Relaxed structures from a DFT study of CCHCHCHC(C)CHC adsorbed on Ru(0001) precovered with 2.0 CN per nm²

They can include metastable forms and reference structures, such as a clean host or a free molecule. Learned potentials proposed many of the starting structures, and made any amorphous part.

A slab (C10H4N2Ru64), relaxed in rev-vdW-DF2 with the first 32 atoms held:
80
Lattice="10.8425 0 0 -5.4212 9.3898 0 0 0 25" pbc="T T F"
Ru 0 1.565 6
Ru 2.711 1.565 6
Ru 5.421 1.565 6
Ru 8.132 1.565 6
Ru -1.355 3.912 6
Ru 1.355 3.912 6
Ru 4.066 3.912 6
Ru 6.777 3.912 6
Ru -2.711 6.26 6
Ru 0 6.26 6
Ru 2.711 6.26 6
Ru 5.421 6.26 6
Ru -4.066 8.607 6
Ru -1.355 8.607 6
Ru 1.355 8.607 6
Ru 4.066 8.607 6
Ru 1.355 0.783 8.138
Ru 4.066 0.783 8.138
Ru 6.777 0.783 8.138
Ru 9.487 0.783 8.138
Ru 0 3.13 8.138
Ru 2.711 3.13 8.138
Ru 5.421 3.13 8.138
Ru 8.132 3.13 8.138
Ru -1.355 5.477 8.138
Ru 1.355 5.477 8.138
Ru 4.066 5.477 8.138
Ru 6.777 5.477 8.138
Ru -2.711 7.825 8.138
Ru 0 7.825 8.138
Ru 2.711 7.825 8.138
Ru 5.421 7.825 8.138
Ru 5.431 1.535 10.24
Ru 4.066 3.886 10.25
Ru 0.006 1.577 10.284
Ru 2.706 1.571 10.268
Ru 8.143 1.579 10.284
Ru -1.345 3.908 10.315
Ru 1.364 3.898 10.266
Ru 6.792 3.903 10.259
Ru 2.71 6.243 10.279
Ru -2.716 6.259 10.273
Ru 0.007 6.267 10.271
Ru 5.43 6.272 10.259
Ru -4.062 8.599 10.264
Ru -1.352 8.601 10.257
Ru 1.367 8.583 10.271
Ru 4.075 8.601 10.261
Ru 1.359 0.789 12.315
Ru 6.78 0.774 12.308
Ru -1.359 5.494 12.322
Ru 4.087 5.516 12.345
Ru -2.726 7.803 12.345
Ru -0.001 7.809 12.343
Ru 2.695 7.832 12.349
Ru 4.058 0.775 12.373
Ru 9.476 0.853 12.371
Ru -0.039 3.115 12.442
Ru 5.442 3.05 12.359
Ru 6.745 5.529 12.377
Ru 1.344 5.553 12.376
Ru 5.452 7.837 12.376
Ru 2.722 3.102 12.485
Ru 8.16 3.151 12.461
C 4.146 3.842 13.619
C 1.361 3.941 13.675
C 6.734 3.92 13.676
C 4.263 8.524 13.798
C -1.359 8.796 13.816
N -1.356 7.645 14.27
N 3.243 9.045 14.267
C 6.112 4.869 14.541
C 4.624 4.804 14.558
C 1.331 4.936 14.692
H 0.329 5.175 15.072
H 6.649 5.439 15.307
C 3.76 5.539 15.432
C 2.375 5.56 15.466
H 4.26 6.205 16.142
H 1.968 6.245 16.216

A slab (C10H4N2Ru64), relaxed in rev-vdW-DF2 with the first 32 atoms held:
80
Lattice="10.8425 0 0 -5.4212 9.3898 0 0 0 25" pbc="T T F"
Ru 0 1.565 6
Ru 2.711 1.565 6
Ru 5.421 1.565 6
Ru 8.132 1.565 6
Ru -1.355 3.912 6
Ru 1.355 3.912 6
Ru 4.066 3.912 6
Ru 6.777 3.912 6
Ru -2.711 6.26 6
Ru 0 6.26 6
Ru 2.711 6.26 6
Ru 5.421 6.26 6
Ru -4.066 8.607 6
Ru -1.355 8.607 6
Ru 1.355 8.607 6
Ru 4.066 8.607 6
Ru 1.355 0.783 8.138
Ru 4.066 0.783 8.138
Ru 6.777 0.783 8.138
Ru 9.487 0.783 8.138
Ru 0 3.13 8.138
Ru 2.711 3.13 8.138
Ru 5.421 3.13 8.138
Ru 8.132 3.13 8.138
Ru -1.355 5.477 8.138
Ru 1.355 5.477 8.138
Ru 4.066 5.477 8.138
Ru 6.777 5.477 8.138
Ru -2.711 7.825 8.138
Ru 0 7.825 8.138
Ru 2.711 7.825 8.138
Ru 5.421 7.825 8.138
Ru -2.688 6.261 10.25
Ru -1.334 8.63 10.246
Ru 0.01 1.565 10.303
Ru 2.693 1.56 10.28
Ru 5.438 1.578 10.264
Ru 8.128 1.564 10.271
Ru -1.342 3.908 10.267
Ru 1.341 3.913 10.291
Ru 4.072 3.912 10.262
Ru 6.796 3.911 10.281
Ru -0.007 6.256 10.268
Ru 2.722 6.263 10.258
Ru 5.41 6.257 10.259
Ru -4.058 8.609 10.258
Ru 1.372 8.614 10.258
Ru 4.073 8.604 10.275
Ru 4.067 0.785 12.306
Ru 9.48 0.771 12.318
Ru 1.345 5.485 12.316
Ru 6.727 5.472 12.346
Ru 0.019 7.808 12.34
Ru 6.775 0.792 12.379
Ru 0.033 3.089 12.438
Ru 2.661 3.074 12.372
Ru 5.422 3.106 12.356
Ru 8.066 3.069 12.381
Ru 4.049 5.478 12.362
Ru 2.719 7.792 12.351
Ru 5.377 7.771 12.382
Ru -2.651 7.878 12.362
Ru 1.321 0.788 12.465
Ru -1.343 5.487 12.476
C -2.688 6.354 13.616
C -1.378 3.896 13.671
C -4.053 8.554 13.676
C 4.036 4.132 13.808
C 1.377 8.841 13.828
N 4.092 2.982 14.264
N 1.381 7.683 14.262
C 7.089 6.293 14.565
C 6.289 7.545 14.552
C 8.641 3.389 14.714
H 8.954 2.415 15.108
H 5.534 7.727 15.325
C 6.897 5.185 15.449
C 7.582 3.982 15.49
H 6.077 5.286 16.167
H 7.208 3.293 16.253

A slab (C10H4N2Ru64), relaxed in rev-vdW-DF2 with the first 32 atoms held:
80
Lattice="10.8425 0 0 -5.4212 9.3898 0 0 0 25" pbc="T T F"
Ru 0 1.565 6
Ru 2.711 1.565 6
Ru 5.421 1.565 6
Ru 8.132 1.565 6
Ru -1.355 3.912 6
Ru 1.355 3.912 6
Ru 4.066 3.912 6
Ru 6.777 3.912 6
Ru -2.711 6.26 6
Ru 0 6.26 6
Ru 2.711 6.26 6
Ru 5.421 6.26 6
Ru -4.066 8.607 6
Ru -1.355 8.607 6
Ru 1.355 8.607 6
Ru 4.066 8.607 6
Ru 1.355 0.783 8.138
Ru 4.066 0.783 8.138
Ru 6.777 0.783 8.138
Ru 9.487 0.783 8.138
Ru 0 3.13 8.138
Ru 2.711 3.13 8.138
Ru 5.421 3.13 8.138
Ru 8.132 3.13 8.138
Ru -1.355 5.477 8.138
Ru 1.355 5.477 8.138
Ru 4.066 5.477 8.138
Ru 6.777 5.477 8.138
Ru -2.711 7.825 8.138
Ru 0 7.825 8.138
Ru 2.711 7.825 8.138
Ru 5.421 7.825 8.138
Ru 5.402 1.576 10.227
Ru 0.003 1.561 10.27
Ru 2.716 1.559 10.252
Ru 8.139 1.572 10.259
Ru -1.357 3.922 10.311
Ru 1.373 3.913 10.272
Ru 4.072 3.931 10.272
Ru 6.792 3.88 10.252
Ru -2.693 6.246 10.274
Ru 5.425 6.245 10.281
Ru -0.01 6.266 10.27
Ru 2.711 6.262 10.278
Ru -4.071 8.61 10.259
Ru -1.342 8.597 10.28
Ru 1.341 8.606 10.252
Ru 4.076 8.598 10.266
Ru 1.334 0.806 12.338
Ru 0.013 3.127 12.315
Ru 2.724 3.158 12.342
Ru 5.422 3.157 12.311
Ru 4.059 5.46 12.337
Ru -2.735 7.843 12.338
Ru 5.458 7.843 12.342
Ru 9.52 0.744 12.366
Ru 4.075 0.787 12.374
Ru 6.722 0.844 12.359
Ru 1.422 5.432 12.373
Ru 6.812 5.419 12.382
Ru 2.789 7.806 12.368
Ru 8.158 3.15 12.461
Ru -1.358 5.446 12.451
Ru -0.005 7.841 12.494
C 1.352 8.709 13.615
C 8.124 1.523 13.676
C 0.044 6.245 13.688
C 2.889 1.49 13.805
C 6.76 6.726 13.854
N 1.877 2.034 14.264
N -4.114 7.863 14.316
C 8.66 0.506 14.525
C 2.449 8.634 14.53
C 0.909 5.709 14.684
H 0.61 4.73 15.079
H 9.437 0.679 15.277
C 2.715 7.482 15.337
C 2.028 6.274 15.392
H 3.593 7.555 15.987
H 2.454 5.562 16.106

A slab (C10H4N2Ru64), relaxed in rev-vdW-DF2 with the first 32 atoms held:
80
Lattice="10.8425 0 0 -5.4212 9.3898 0 0 0 25" pbc="T T F"
Ru 0 1.565 6
Ru 2.711 1.565 6
Ru 5.421 1.565 6
Ru 8.132 1.565 6
Ru -1.355 3.912 6
Ru 1.355 3.912 6
Ru 4.066 3.912 6
Ru 6.777 3.912 6
Ru -2.711 6.26 6
Ru 0 6.26 6
Ru 2.711 6.26 6
Ru 5.421 6.26 6
Ru -4.066 8.607 6
Ru -1.355 8.607 6
Ru 1.355 8.607 6
Ru 4.066 8.607 6
Ru 1.355 0.783 8.138
Ru 4.066 0.783 8.138
Ru 6.777 0.783 8.138
Ru 9.487 0.783 8.138
Ru 0 3.13 8.138
Ru 2.711 3.13 8.138
Ru 5.421 3.13 8.138
Ru 8.132 3.13 8.138
Ru -1.355 5.477 8.138
Ru 1.355 5.477 8.138
Ru 4.066 5.477 8.138
Ru 6.777 5.477 8.138
Ru -2.711 7.825 8.138
Ru 0 7.825 8.138
Ru 2.711 7.825 8.138
Ru 5.421 7.825 8.138
Ru 5.392 1.575 10.229
Ru 1.352 8.604 10.248
Ru -0.003 1.564 10.286
Ru 2.71 1.562 10.265
Ru 8.151 1.569 10.255
Ru -1.371 3.925 10.258
Ru 1.362 3.91 10.288
Ru 4.064 3.928 10.283
Ru 6.796 3.883 10.27
Ru 5.434 6.249 10.261
Ru -2.68 6.262 10.266
Ru 0.004 6.252 10.264
Ru 2.702 6.251 10.294
Ru -4.067 8.601 10.274
Ru -1.35 8.607 10.267
Ru 4.095 8.602 10.268
Ru 1.397 0.765 12.347
Ru 4.067 0.773 12.322
Ru 6.723 0.846 12.346
Ru 5.411 3.105 12.31
Ru -2.686 7.84 12.315
Ru 2.757 7.816 12.343
Ru 9.514 0.723 12.402
Ru 0.001 3.124 12.366
Ru 2.748 3.091 12.353
Ru -1.368 5.444 12.427
Ru 1.421 5.435 12.41
Ru 6.877 5.418 12.367
Ru 4.074 5.493 12.376
Ru 5.428 7.805 12.353
Ru 8.166 3.135 12.452
Ru -0.03 7.841 12.474
C 1.325 8.707 13.601
C 8.092 1.52 13.678
C 0.015 6.266 13.682
C 1.125 2.46 13.845
C 5.748 6.093 13.812
N 2.109 1.893 14.316
N 4.839 6.728 14.341
C 8.561 0.529 14.587
C 2.311 8.688 14.627
C 0.765 5.801 14.789
H 0.461 4.812 15.155
H 9.316 0.715 15.358
C 1.715 6.448 15.646
C 2.392 7.656 15.607
H 3.125 7.811 16.402
H 2.005 5.811 16.487

A slab (C10H4N2Ru64), relaxed in rev-vdW-DF2 with the first 32 atoms held:
80
Lattice="10.8425 0 0 -5.4212 9.3898 0 0 0 25" pbc="T T F"
Ru 0 1.565 6
Ru 2.711 1.565 6
Ru 5.421 1.565 6
Ru 8.132 1.565 6
Ru -1.355 3.912 6
Ru 1.355 3.912 6
Ru 4.066 3.912 6
Ru 6.777 3.912 6
Ru -2.711 6.26 6
Ru 0 6.26 6
Ru 2.711 6.26 6
Ru 5.421 6.26 6
Ru -4.066 8.607 6
Ru -1.355 8.607 6
Ru 1.355 8.607 6
Ru 4.066 8.607 6
Ru 1.355 0.783 8.138
Ru 4.066 0.783 8.138
Ru 6.777 0.783 8.138
Ru 9.487 0.783 8.138
Ru 0 3.13 8.138
Ru 2.711 3.13 8.138
Ru 5.421 3.13 8.138
Ru 8.132 3.13 8.138
Ru -1.355 5.477 8.138
Ru 1.355 5.477 8.138
Ru 4.066 5.477 8.138
Ru 6.777 5.477 8.138
Ru -2.711 7.825 8.138
Ru 0 7.825 8.138
Ru 2.711 7.825 8.138
Ru 5.421 7.825 8.138
Ru 5.416 1.532 10.237
Ru 4.072 3.895 10.248
Ru -0.008 1.582 10.267
Ru 2.722 1.577 10.258
Ru 8.135 1.578 10.275
Ru -1.34 3.906 10.3
Ru 1.366 3.896 10.26
Ru 6.79 3.91 10.258
Ru 2.711 6.248 10.286
Ru -2.706 6.261 10.279
Ru 0.002 6.265 10.272
Ru 5.427 6.277 10.265
Ru -4.06 8.607 10.256
Ru -1.358 8.593 10.276
Ru 1.361 8.585 10.256
Ru 4.069 8.601 10.281
Ru 4.063 0.788 12.309
Ru 6.793 0.776 12.344
Ru 9.488 0.854 12.332
Ru -1.349 5.508 12.325
Ru 5.439 7.829 12.348
Ru 1.363 0.815 12.354
Ru 5.463 3.043 12.351
Ru -0.017 3.127 12.435
Ru 8.162 3.141 12.446
Ru 1.338 5.532 12.377
Ru 4.093 5.546 12.364
Ru 6.767 5.505 12.364
Ru -2.709 7.805 12.364
Ru -0.041 7.807 12.387
Ru 2.746 7.839 12.362
Ru 2.708 3.11 12.478
C 4.151 3.845 13.592
C 1.368 3.928 13.698
C 6.743 3.89 13.686
C 1.139 8.487 13.81
C -4.064 8.912 13.833
N 2.166 9.013 14.261
N -4.101 7.827 14.398
C 4.638 4.776 14.562
C 6.119 4.814 14.562
C 1.348 4.904 14.728
H 0.348 5.129 15.122
H 6.656 5.418 15.3
C 3.782 5.526 15.428
C 2.396 5.538 15.484
H 4.29 6.203 16.122
H 1.997 6.222 16.238
